Relaxed crystal structures

Cd17Tl2 (R-3m), relaxed in r2SCAN:
{"group": "R-3m", "cell": {"a": 10.311, "c": 14.616}, "sites": [["Cd", "6c", 0, 0, 0.1062], ["Cd", "9d", 0.5, 0, 0.5], ["Cd", "18f", 0.2981, 0, 0], ["Cd", "18h", 0.1615, 0.8385, 0.4815], ["Tl", "6c", 0, 0, 0.3417]]}

Tl2In17 (R-3m), relaxed in r2SCAN:
{"group": "R-3m", "cell": {"a": 9.725, "c": 19.526}, "sites": [["Tl", "6c", 0, 0, 0.2896], ["In", "6c", 0, 0, 0.1025], ["In", "9d", 0.5, 0, 0.5], ["In", "18f", 0.3011, 0, 0], ["In", "18h", 0.1372, 0.8628, 0.4506]]}

Rb2Cd17 (R-3m), relaxed in r2SCAN:
{"group": "R-3m", "cell": {"a": 10.412, "c": 14.928}, "sites": [["Rb", "6c", 0, 0, 0.3442], ["Cd", "6c", 0, 0, 0.0995], ["Cd", "9d", 0.5, 0, 0.5], ["Cd", "18f", 0.2952, 0, 0], ["Cd", "18h", 0.1664, 0.8336, 0.4848]]}

Y2Zn17 (R-3m), relaxed in PBEsol:
{"group": "R-3m", "cell": {"a": 8.799, "c": 12.895}, "sites": [["Y", "6c", 0, 0, 0.3353], ["Zn", "6c", 0, 0, 0.0995], ["Zn", "9d", 0.5, 0, 0.5], ["Zn", "18f", 0.2965, 0, 0], ["Zn", "18h", 0.1624, 0.8376, 0.4859]]}
